Relaxed structures from a DFT study of interstitial N at the coincidence interface of B20 CoSi(001) with N-terminated TiN(111)

They can include metastable forms and reference structures, such as a clean host or a free molecule. Learned potentials proposed many of the starting structures, and made any amorphous part.

A periodic cell (Co72N61Si72Ti45), relaxed in r2SCAN with the first 54 atoms held:
250
Lattice="8.7644 0 0 -4.3822 13.1466 0 0.7467 -0.1852 22.2947" pbc="T T T"
Ti 0.09 1.75 17.892
Ti 5.977 6.956 17.897
Ti 0.124 12.297 17.925
Ti 6.015 1.684 18.019
Ti 1.597 4.384 18.033
Ti 4.493 4.379 17.973
Ti 3.064 6.923 18.027
Ti 3.074 1.722 18.06
Ti 7.395 4.309 18.058
Ti 0.034 7.047 18.051
Ti 1.582 9.596 18.06
Ti 4.477 9.56 18.067
Ti -1.312 9.662 18.142
Ti -2.784 12.291 18.069
Ti 3.059 12.15 18.187
N 5.948 5.239 18.941
N 3.077 0.031 19.008
N 5.958 -0.015 18.958
N 1.532 2.603 18.969
N 4.574 2.638 19.04
N 7.462 2.602 19.043
N 3.011 5.203 19.038
N 0.084 5.272 19.012
N 8.906 0.105 19.114
N 4.559 7.703 19.064
N -1.406 7.953 19.092
N 0.186 10.664 19.104
N 1.567 7.877 19.211
N 3.033 10.432 19.178
N -2.846 10.471 19.238
Co 2.188 0.262 20.638
Si 5.327 7.133 20.629
Co -2.133 9.058 20.647
Co 2.132 9.245 20.639
Co 6.234 0.248 20.744
Si 5.294 2.733 20.652
Si 1.304 2.799 20.677
Si 0.887 11.247 20.675
Si -0.209 4.94 20.756
Co 2.172 4.979 20.778
Co 6.237 5.01 20.767
Si 1.281 7.085 20.806
Si -3.098 11.272 20.809
Si 8.546 0.301 20.894
Co 7.627 2.656 21.034
Co 3.392 11.308 21.538
Si 4.17 0.264 21.617
Si -0.113 9.065 21.648
Si 4.188 4.735 21.657
Co -0.956 6.961 21.7
Si 4.215 9.076 21.666
Co 3.294 2.582 21.787
Co 3.347 6.999 21.851
Co -1.056 11.274 21.852
Co 0.277 1.768 0.298
Co 4.826 1.875 0.503
Si 5.76 4.081 0.534
Si 1.23 4.104 0.634
Co 0.413 6.204 0.629
Co 4.814 10.546 0.623
Co 0.455 10.611 0.632
Si 1.317 12.821 0.607
Si -3.141 12.872 0.631
Co 4.825 6.247 0.671
Si 5.693 8.433 0.67
Si 1.283 8.495 0.714
Si 7.018 1.871 1.277
Si 2.678 1.846 1.48
Co -0.846 3.959 1.534
Co 3.588 4 1.54
Si -1.691 6.205 1.453
Si 2.663 10.673 1.464
Co 3.538 12.781 1.519
Si 2.689 6.24 1.551
Co -0.825 8.382 1.571
Co 3.566 8.414 1.594
Si -1.688 10.614 1.568
Co -0.827 12.784 1.551
Co 1.333 0.55 2.785
Co 5.738 0.556 2.76
Si 0.465 2.658 2.801
Si 4.892 2.669 2.799
Co 1.348 4.903 2.796
Co 5.753 4.901 2.78
Co 1.352 9.331 2.837
Co 5.731 9.308 2.841
Si 0.492 7.06 2.864
Si 4.891 7.058 2.866
Si 0.489 11.469 2.866
Si 4.858 11.458 2.855
Si 7.86 0.502 3.635
Si -0.879 4.86 3.65
Si 3.494 0.488 3.667
Co 2.617 2.708 3.682
Co 7.006 2.708 3.687
Si 3.512 4.861 3.656
Co -1.744 7.109 3.724
Co 2.631 7.116 3.725
Si -0.883 9.255 3.705
Si 3.488 9.28 3.698
Co -1.758 11.497 3.743
Co 2.628 11.508 3.717
Co 0.438 1.804 4.961
Co 4.831 1.799 4.961
Si 1.31 4.044 4.994
Si 5.703 4.032 5.004
Co 0.455 6.201 4.983
Co 4.838 6.191 4.984
Si 5.704 8.444 5.05
Si 1.311 8.452 5.048
Co 0.425 10.596 5.007
Co 4.815 10.592 5.02
Si -3.086 12.815 5.034
Si 1.298 12.808 5.047
Si 2.688 1.837 5.828
Si 7.065 1.845 5.839
Co 3.559 3.975 5.849
Si -1.664 6.239 5.843
Si 2.697 6.252 5.834
Co -0.824 3.997 5.871
Co -0.817 8.4 5.949
Co 3.542 8.415 5.904
Si -1.689 10.639 5.902
Si 2.663 10.657 5.883
Co -0.832 12.753 5.922
Co 3.53 12.756 5.909
Si 0.521 2.687 7.144
Co 1.4 4.91 7.12
Co 5.781 4.891 7.119
Co 1.363 9.362 7.149
Co 1.373 0.526 7.154
Co 5.748 0.513 7.164
Si 4.873 2.613 7.196
Si 0.556 7.098 7.235
Si 4.888 7.081 7.156
Co 5.782 9.298 7.189
Si 4.868 11.467 7.224
Si 0.467 11.453 7.4
Si 3.495 4.821 7.963
Si -0.827 4.869 8.049
Co -1.635 7.105 8.033
Si 7.821 0.435 8.082
Si 3.512 0.465 8.089
Co 2.682 2.696 8.064
Co 7.029 2.743 8.068
Co 2.642 7.115 8.066
Si 3.415 9.229 8.078
Si -0.773 9.321 8.146
Co -1.743 11.456 8.167
Co 2.48 11.533 8.409
Co 0.407 1.849 9.165
Co 4.77 6.126 9.172
Co 4.743 10.581 9.235
Si 5.555 3.933 9.265
Co 0.607 6.169 9.289
Co 4.844 1.762 9.401
Si 1.397 4.049 9.354
Si 5.621 8.511 9.36
Si -3.135 12.869 9.397
N 6.462 6.969 9.796
Co 0.353 10.508 10.023
Si 7.11 1.839 10.213
Si 2.75 6.025 10.231
Co 3.621 8.166 10.238
Co -0.999 8.267 10.207
Si 1.24 12.824 10.163
Co -0.618 3.986 10.309
Si 1.278 8.18 10.302
Co -1.082 12.85 10.277
Si 2.341 1.86 10.361
Co 3.575 3.807 10.417
Si 2.758 10.35 10.358
Si -2.001 10.507 10.376
Co 3.648 12.859 10.379
Si 6.652 5.49 10.627
N 7.36 2.638 11.798
N 3.012 5.245 11.83
N 1.626 2.47 11.93
N 4.477 2.7 11.92
N -0.03 5.186 11.905
N 1.587 13.029 11.942
N 8.91 -0.052 12.019
N 1.538 7.859 12.042
N 4.459 7.91 11.984
N -2.737 10.497 11.99
N 0.169 10.537 12.001
N 3.031 0.013 12.068
N 5.938 5.327 12.127
N -1.328 7.89 12.079
N 2.991 10.521 12.068
Ti 4.504 0.962 12.904
Ti 0.126 3.482 12.871
Ti 7.44 0.838 12.953
Ti 3.023 3.507 12.997
Ti 1.502 6.097 13.014
Ti 4.467 6.218 13.032
Ti 3.048 8.748 13.013
Ti 5.952 8.739 13.041
Ti 0.085 8.828 12.97
Ti -1.29 11.45 12.987
Ti 4.534 11.406 12.987
Ti 1.569 0.834 13.102
Ti 5.915 3.505 13.059
Ti -1.31 6.183 13.148
Ti 1.561 11.386 13.149
N 5.956 1.741 14.241
N 1.547 4.345 14.248
N 0.095 1.729 14.278
N 3.058 1.748 14.29
N 7.428 4.349 14.283
N 4.471 4.392 14.278
N 0.128 7.002 14.343
N 2.998 7.002 14.298
N 5.942 7.034 14.323
N -1.336 9.646 14.344
N 4.496 9.638 14.327
N -2.806 12.23 14.329
N 0.117 12.261 14.34
N 3.056 12.255 14.312
N 1.567 9.623 14.363
Ti 3.044 -0.006 15.51
Ti 5.979 0.039 15.485
Ti 1.57 2.617 15.481
Ti 4.501 2.615 15.495
Ti 7.42 2.639 15.45
Ti 0.107 5.205 15.542
Ti 3.028 5.245 15.482
Ti 5.944 5.271 15.499
Ti -1.334 7.905 15.536
Ti 1.566 7.878 15.538
Ti 4.47 7.877 15.538
Ti 8.863 -0.059 15.561
Ti -2.802 10.501 15.565
Ti 0.108 10.494 15.567
Ti 3.057 10.498 15.585
N 1.59 0.86 16.731
N 4.503 0.9 16.716
N 7.423 0.861 16.698
N 0.106 3.499 16.694
N 3.026 3.491 16.708
N 5.967 3.491 16.685
N -1.325 6.128 16.714
N 1.556 6.126 16.741
N 4.471 6.104 16.715
N 1.609 11.382 16.75
N 3.028 8.729 16.8
N 0.106 8.784 16.797
N 5.963 8.774 16.761
N -1.358 11.388 16.766
N 4.5 11.367 16.819

A periodic cell (Co72N61Si72Ti45), relaxed in r2SCAN with the first 54 atoms held:
250
Lattice="8.7644 0 0 -4.3822 13.1466 0 0.7467 -0.1852 22.2947" pbc="T T T"
Ti 0.09 1.75 17.892
Ti 5.977 6.956 17.897
Ti 0.124 12.297 17.925
Ti 6.015 1.684 18.019
Ti 1.597 4.384 18.033
Ti 4.493 4.379 17.973
Ti 3.064 6.923 18.027
Ti 3.074 1.722 18.06
Ti 7.395 4.309 18.058
Ti 0.034 7.047 18.051
Ti 1.582 9.596 18.06
Ti 4.477 9.56 18.067
Ti -1.312 9.662 18.142
Ti -2.784 12.291 18.069
Ti 3.059 12.15 18.187
N 5.948 5.239 18.941
N 3.077 0.031 19.008
N 5.958 -0.015 18.958
N 1.532 2.603 18.969
N 4.574 2.638 19.04
N 7.462 2.602 19.043
N 3.011 5.203 19.038
N 0.084 5.272 19.012
N 8.906 0.105 19.114
N 4.559 7.703 19.064
N -1.406 7.953 19.092
N 0.186 10.664 19.104
N 1.567 7.877 19.211
N 3.033 10.432 19.178
N -2.846 10.471 19.238
Co 2.188 0.262 20.638
Si 5.327 7.133 20.629
Co -2.133 9.058 20.647
Co 2.132 9.245 20.639
Co 6.234 0.248 20.744
Si 5.294 2.733 20.652
Si 1.304 2.799 20.677
Si 0.887 11.247 20.675
Si -0.209 4.94 20.756
Co 2.172 4.979 20.778
Co 6.237 5.01 20.767
Si 1.281 7.085 20.806
Si -3.098 11.272 20.809
Si 8.546 0.301 20.894
Co 7.627 2.656 21.034
Co 3.392 11.308 21.538
Si 4.17 0.264 21.617
Si -0.113 9.065 21.648
Si 4.188 4.735 21.657
Co -0.956 6.961 21.7
Si 4.215 9.076 21.666
Co 3.294 2.582 21.787
Co 3.347 6.999 21.851
Co -1.056 11.274 21.852
Co 0.277 1.768 0.297
Co 4.826 1.875 0.502
Si 5.759 4.081 0.533
Si 1.231 4.105 0.633
Co 0.414 6.204 0.629
Co 4.815 10.544 0.622
Co 0.456 10.609 0.631
Si 1.317 12.82 0.605
Si -3.141 12.871 0.628
Co 4.824 6.247 0.67
Si 5.693 8.431 0.669
Si 1.283 8.493 0.713
Si 7.018 1.871 1.275
Si 2.678 1.845 1.478
Co -0.846 3.959 1.53
Co 3.587 4.001 1.54
Si -1.691 6.204 1.452
Si 2.663 10.67 1.462
Co -0.826 12.782 1.548
Co 3.538 12.779 1.514
Si 2.689 6.239 1.551
Co -0.824 8.38 1.571
Co 3.566 8.411 1.593
Si -1.687 10.611 1.566
Co 1.333 0.547 2.78
Co 5.737 0.554 2.756
Si 0.464 2.656 2.796
Si 4.89 2.667 2.794
Co 1.347 4.902 2.797
Co 5.75 4.899 2.778
Co 1.353 9.326 2.837
Co 5.733 9.305 2.838
Si 4.859 11.455 2.848
Si 0.493 7.058 2.865
Si 4.891 7.055 2.868
Si 0.491 11.465 2.862
Si 7.86 0.498 3.628
Si -0.881 4.859 3.643
Si 3.493 0.485 3.662
Co 2.616 2.706 3.678
Co 7.004 2.703 3.679
Si 3.511 4.86 3.658
Co -1.741 7.105 3.721
Co 2.633 7.11 3.728
Si -0.88 9.251 3.704
Si 3.489 9.273 3.696
Co -1.756 11.494 3.736
Co 2.628 11.504 3.714
Co 0.438 1.798 4.954
Co 4.827 1.795 4.954
Si 1.311 4.041 4.991
Si 5.697 4.028 4.997
Co 0.454 6.198 4.988
Co 4.84 6.191 4.99
Si 1.315 8.449 5.049
Si 5.706 8.442 5.044
Co 0.432 10.593 5.004
Co 4.81 10.59 5.005
Si -3.087 12.809 5.027
Si 1.298 12.804 5.04
Si 2.683 1.831 5.822
Si 7.06 1.831 5.825
Co -0.831 3.983 5.846
Co 3.555 3.969 5.847
Si -1.664 6.244 5.849
Si 2.701 6.244 5.845
Co -0.82 8.393 5.945
Co 3.553 8.404 5.907
Si -1.685 10.637 5.885
Si 2.666 10.648 5.882
Co -0.832 12.751 5.914
Co 3.529 12.75 5.9
Co 1.369 0.517 7.149
Si 0.515 2.67 7.133
Co 1.376 4.9 7.122
Co 5.793 4.887 7.112
Co 5.745 0.505 7.157
Si 4.86 2.598 7.186
Si 0.567 7.107 7.216
Si 4.918 7.083 7.175
Co 5.786 9.311 7.165
Co 1.373 9.355 7.157
Si 4.864 11.46 7.213
Si 0.475 11.453 7.393
Si -0.829 4.795 7.995
Si 3.473 4.809 7.961
Si 7.82 0.421 8.078
Si 3.509 0.46 8.085
Co 2.664 2.692 8.06
Co 7.021 2.708 8.051
Co -1.633 7.102 8.137
Co 2.636 7.101 8.079
Si 3.441 9.21 8.08
Si -0.769 9.34 8.13
Co -1.746 11.458 8.142
Co 2.488 11.521 8.405
Co 4.768 6.093 9.139
Co 0.405 1.841 9.162
Si 5.57 3.913 9.239
Co 4.773 10.563 9.22
Co 0.508 6.172 9.306
Co 4.834 1.755 9.397
Si 1.371 4.04 9.372
Si 5.68 8.464 9.351
Si -3.132 12.86 9.392
N -1.166 6.62 9.887
Co 0.388 10.514 10.023
Si 7.104 1.826 10.207
Si 2.783 6.04 10.236
Co 3.692 8.151 10.235
Co -0.945 8.33 10.235
Si 1.242 12.821 10.169
Co -0.68 3.965 10.303
Si 1.399 8.251 10.296
Co -1.083 12.837 10.272
Si 2.348 1.858 10.358
Co 3.574 3.826 10.398
Si 2.821 10.361 10.364
Si -2.003 10.535 10.379
Co 3.654 12.85 10.373
Si 6.388 5.583 10.542
N 7.363 2.643 11.791
N 3.016 5.253 11.838
N 1.63 2.468 11.927
N 4.477 2.704 11.916
N 1.586 13.034 11.947
N 8.912 -0.049 12.017
N 0.018 5.176 11.971
N 1.524 7.855 12.042
N 4.458 7.906 12.015
N -2.74 10.502 11.997
N 0.172 10.544 12.001
N 3.036 0.018 12.064
N 5.95 5.343 12.137
N -1.36 7.916 12.072
N 2.996 10.529 12.08
Ti 7.439 0.841 12.945
Ti 4.505 0.966 12.912
Ti 0.13 3.481 12.868
Ti 3.027 3.51 12.993
Ti 5.92 3.512 13.045
Ti 1.497 6.094 13.008
Ti 0.079 8.834 12.961
Ti 3.045 8.752 13.001
Ti 4.534 11.415 12.996
Ti -1.291 11.46 12.987
Ti 1.572 0.838 13.1
Ti -1.298 6.195 13.105
Ti 4.462 6.219 13.064
Ti 5.939 8.756 13.062
Ti 1.559 11.389 13.153
N 5.959 1.748 14.238
N 0.097 1.731 14.278
N 3.06 1.75 14.289
N 1.554 4.344 14.255
N 4.473 4.394 14.278
N 7.426 4.351 14.285
N 0.123 7.003 14.339
N 2.997 7.007 14.311
N 5.946 7.034 14.327
N -1.336 9.649 14.346
N 4.49 9.641 14.332
N -2.805 12.233 14.332
N 0.118 12.264 14.34
N 3.057 12.262 14.313
N 1.565 9.622 14.363
Ti 3.047 -0.004 15.511
Ti 5.979 0.042 15.486
Ti 1.572 2.612 15.486
Ti 4.502 2.622 15.491
Ti 7.42 2.636 15.452
Ti 0.105 5.205 15.543
Ti 3.031 5.244 15.492
Ti 5.947 5.273 15.498
Ti -1.337 7.904 15.535
Ti 1.569 7.88 15.538
Ti 4.468 7.884 15.55
Ti 8.865 -0.056 15.562
Ti -2.801 10.502 15.571
Ti 0.104 10.497 15.568
Ti 3.057 10.497 15.586
N 1.591 0.86 16.733
N 4.503 0.902 16.716
N 7.424 0.862 16.699
N 0.106 3.499 16.693
N 3.026 3.492 16.709
N 5.969 3.492 16.684
N -1.324 6.129 16.714
N 1.555 6.127 16.742
N 4.474 6.103 16.715
N 1.609 11.384 16.75
N 3.025 8.731 16.803
N 0.105 8.784 16.796
N 5.964 8.776 16.764
N -1.358 11.39 16.768
N 4.498 11.368 16.819

A periodic cell (Co72N61Si72Ti45), relaxed in r2SCAN with the first 54 atoms held:
250
Lattice="8.7644 0 0 -4.3822 13.1466 0 0.7467 -0.1852 22.2947" pbc="T T T"
Ti 0.09 1.75 17.892
Ti 5.977 6.956 17.897
Ti 0.124 12.297 17.925
Ti 6.015 1.684 18.019
Ti 1.597 4.384 18.033
Ti 4.493 4.379 17.973
Ti 3.064 6.923 18.027
Ti 3.074 1.722 18.06
Ti 7.395 4.309 18.058
Ti 0.034 7.047 18.051
Ti 1.582 9.596 18.06
Ti 4.477 9.56 18.067
Ti -1.312 9.662 18.142
Ti -2.784 12.291 18.069
Ti 3.059 12.15 18.187
N 5.948 5.239 18.941
N 3.077 0.031 19.008
N 5.958 -0.015 18.958
N 1.532 2.603 18.969
N 4.574 2.638 19.04
N 7.462 2.602 19.043
N 3.011 5.203 19.038
N 0.084 5.272 19.012
N 8.906 0.105 19.114
N 4.559 7.703 19.064
N -1.406 7.953 19.092
N 0.186 10.664 19.104
N 1.567 7.877 19.211
N 3.033 10.432 19.178
N -2.846 10.471 19.238
Co 2.188 0.262 20.638
Si 5.327 7.133 20.629
Co -2.133 9.058 20.647
Co 2.132 9.245 20.639
Co 6.234 0.248 20.744
Si 5.294 2.733 20.652
Si 1.304 2.799 20.677
Si 0.887 11.247 20.675
Si -0.209 4.94 20.756
Co 2.172 4.979 20.778
Co 6.237 5.01 20.767
Si 1.281 7.085 20.806
Si -3.098 11.272 20.809
Si 8.546 0.301 20.894
Co 7.627 2.656 21.034
Co 3.392 11.308 21.538
Si 4.17 0.264 21.617
Si -0.113 9.065 21.648
Si 4.188 4.735 21.657
Co -0.956 6.961 21.7
Si 4.215 9.076 21.666
Co 3.294 2.582 21.787
Co 3.347 6.999 21.851
Co -1.056 11.274 21.852
Co 0.277 1.77 0.297
Co 4.826 1.878 0.5
Si 5.758 4.084 0.533
Si 1.23 4.107 0.633
Co 0.411 6.205 0.626
Co 4.814 10.549 0.62
Co 0.455 10.614 0.627
Si 1.319 12.824 0.604
Si -3.14 12.875 0.628
Co 4.821 6.25 0.667
Si 5.691 8.435 0.667
Si 1.283 8.497 0.709
Si 7.018 1.879 1.273
Si 2.68 1.852 1.479
Co -0.847 3.965 1.53
Co 3.585 4.005 1.538
Si -1.693 6.209 1.452
Si 2.686 6.242 1.549
Si 2.665 10.678 1.462
Co -0.825 12.791 1.547
Co 3.539 12.788 1.514
Co -0.825 8.386 1.566
Co 3.563 8.418 1.59
Si -1.687 10.619 1.566
Co 1.335 0.559 2.778
Co 5.74 0.567 2.752
Si 0.464 2.666 2.798
Si 4.89 2.677 2.796
Co 1.342 4.908 2.795
Co 5.748 4.906 2.773
Co 1.354 9.335 2.827
Co 5.729 9.313 2.831
Si 4.859 11.465 2.847
Si 0.486 7.062 2.861
Si 4.885 7.064 2.861
Si 0.496 11.478 2.854
Si 7.861 0.515 3.627
Si -0.886 4.87 3.646
Si 3.499 0.5 3.663
Co 2.615 2.72 3.681
Co 7.003 2.722 3.681
Si 3.505 4.865 3.655
Co -1.753 7.114 3.713
Co 2.625 7.116 3.718
Si -0.886 9.26 3.696
Si 3.484 9.28 3.701
Co -1.754 11.511 3.733
Co 2.631 11.517 3.712
Co 0.44 1.818 4.957
Co 4.829 1.815 4.959
Si 5.69 4.045 5.001
Si 1.306 4.058 5
Co 0.437 6.205 4.982
Co 4.822 6.197 4.969
Si 1.303 8.452 5.022
Si 5.689 8.453 5.046
Co 0.428 10.614 4.978
Co 4.813 10.601 4.999
Si -3.077 12.827 5.021
Si 1.301 12.821 5.037
Si 2.698 1.855 5.826
Si 7.059 1.874 5.831
Si -1.69 6.26 5.838
Si 2.688 6.261 5.832
Co -0.837 4.015 5.871
Co 3.552 3.986 5.858
Co -0.829 8.399 5.91
Co 3.539 8.424 5.917
Si -1.661 10.651 5.887
Si 2.68 10.668 5.898
Co -0.819 12.765 5.923
Co 3.538 12.794 5.881
Co 1.394 0.547 7.131
Co 5.745 0.55 7.142
Si 0.521 2.71 7.132
Co 1.375 4.931 7.129
Co 5.762 4.904 7.119
Co 1.309 9.349 7.068
Co 5.825 9.338 7.148
Si 4.872 2.649 7.234
Si 4.881 7.09 7.157
Si 4.882 11.476 7.168
Si 0.516 7.122 7.258
Si 0.472 11.451 7.408
Si 7.849 0.502 8.025
Si 3.496 4.821 7.988
Si -0.874 4.89 8.039
Co -1.746 7.076 8.038
Co 2.654 7.061 8.025
Si 3.549 0.502 8.086
Co 2.671 2.711 8.068
Co 7.021 2.778 8.082
Si -0.802 9.246 8.186
Co -1.723 11.475 8.171
Co 2.577 11.609 8.218
Si 3.16 9.252 8.29
Co 4.787 10.562 9.142
Co 0.422 1.878 9.152
Co 4.817 6.124 9.173
Co 0.521 6.154 9.299
Si 5.618 8.419 9.296
Si 5.671 4.038 9.351
Si 1.354 4.052 9.36
Si -3.092 12.902 9.356
Co 4.863 1.818 9.458
N 2.056 9.337 9.887
Co 0.078 10.589 10.053
Si 7.14 1.849 10.198
Si 2.748 6.015 10.211
Si 1.275 12.854 10.214
Co -1.132 8.099 10.269
Co 3.682 8.085 10.258
Co -1.06 12.903 10.271
Co 3.673 12.868 10.269
Si 2.348 1.887 10.352
Co 3.592 3.863 10.39
Co -0.668 4.072 10.375
Si 6.772 5.964 10.404
Si 1.097 8 10.418
Si -2.123 10.413 10.391
Si 3.04 10.658 10.459
N 7.372 2.639 11.787
N 3.017 5.238 11.825
N 1.627 2.46 11.924
N 4.481 2.692 11.876
N 8.875 -0.087 12.016
N 0.046 5.166 11.951
N 6.01 5.416 11.971
N 4.457 7.936 12.018
N -2.756 10.501 12.027
N 0.166 10.52 12.011
N 1.549 13.031 12.002
N 3.026 -0.003 12.066
N 1.535 7.838 12.091
N -1.361 7.881 12.097
N 3.025 10.503 12.152
Ti 7.441 0.832 12.933
Ti 4.498 0.976 12.897
Ti 0.137 3.47 12.884
Ti 3.031 3.507 12.982
Ti 5.925 3.558 12.974
Ti 1.506 6.062 13.031
Ti 4.511 6.206 12.974
Ti 0.077 8.829 13.001
Ti -1.287 11.444 12.995
Ti 1.568 0.831 13.09
Ti -1.32 6.167 13.129
Ti 3.044 8.73 13.086
Ti 5.945 8.752 13.055
Ti 4.536 11.425 13.072
Ti 1.56 11.38 13.162
N 5.953 1.757 14.224
N 4.489 4.399 14.236
N 0.093 1.723 14.274
N 3.056 1.746 14.282
N 1.559 4.331 14.254
N 7.422 4.345 14.263
N 3.011 6.984 14.306
N 5.942 7.02 14.323
N -2.798 12.234 14.344
N 3.05 12.263 14.335
N 0.124 6.985 14.35
N -1.337 9.638 14.356
N 1.561 9.613 14.377
N 4.496 9.63 14.361
N 0.113 12.252 14.355
Ti 7.412 2.639 15.438
Ti 3.041 -0.009 15.512
Ti 5.977 0.034 15.493
Ti 1.574 2.617 15.483
Ti 4.5 2.618 15.478
Ti 0.106 5.2 15.542
Ti 3.041 5.246 15.471
Ti 5.945 5.256 15.485
Ti -1.333 7.891 15.546
Ti 4.473 7.866 15.549
Ti 8.861 -0.05 15.569
Ti 1.561 7.866 15.556
Ti -2.801 10.489 15.581
Ti 0.109 10.483 15.578
Ti 3.049 10.49 15.605
N 1.592 0.859 16.734
N 4.504 0.906 16.712
N 7.42 0.866 16.698
N 0.103 3.493 16.691
N 3.029 3.488 16.704
N 5.966 3.49 16.676
N -1.326 6.12 16.713
N 1.558 6.117 16.743
N 4.477 6.096 16.712
N 3.03 8.721 16.807
N 0.104 8.776 16.803
N 5.965 8.769 16.77
N -1.359 11.388 16.772
N 1.607 11.387 16.756
N 4.499 11.366 16.825
